Relaxed structures from a DFT study of the gas-phase insertion NbBr5 + SiCl2 → Nb(SiBrCl2)Br4

They can include metastable forms and fragments. Learned potentials proposed many of the starting structures.

A free molecule (5 Br, 2 Cl, 1 Nb and 1 Si atoms, singlet), relaxed in ωB97X-D3(BJ):
9
pbc="F F F"
Nb 0.32 -0.499 0.984
Br -1.935 -1.383 0.739
Br 1.329 -2.651 1.221
Br 2.394 0.591 0.323
Br 0.042 0.568 3.134
Cl -1.909 -0.188 -2.437
Si -0.311 0.401 -1.33
Cl 0.99 1.117 -2.716
Br -0.921 2.044 0.083

The reactants' complex (5 Br, 2 Cl, 1 Nb and 1 Si atoms, singlet), relaxed in ωB97X-D3(BJ):
9
pbc="F F F"
Nb -0.82 0.373 0.595
Br 0.666 2.352 0.619
Br -1.66 -1.902 0.109
Br -2.65 1.216 1.913
Br 0.587 -0.612 2.378
Br -1.566 1.054 -1.667
Cl 2.061 -2.366 -0.749
Si 1.197 -0.547 -0.868
Cl 2.185 0.431 -2.33
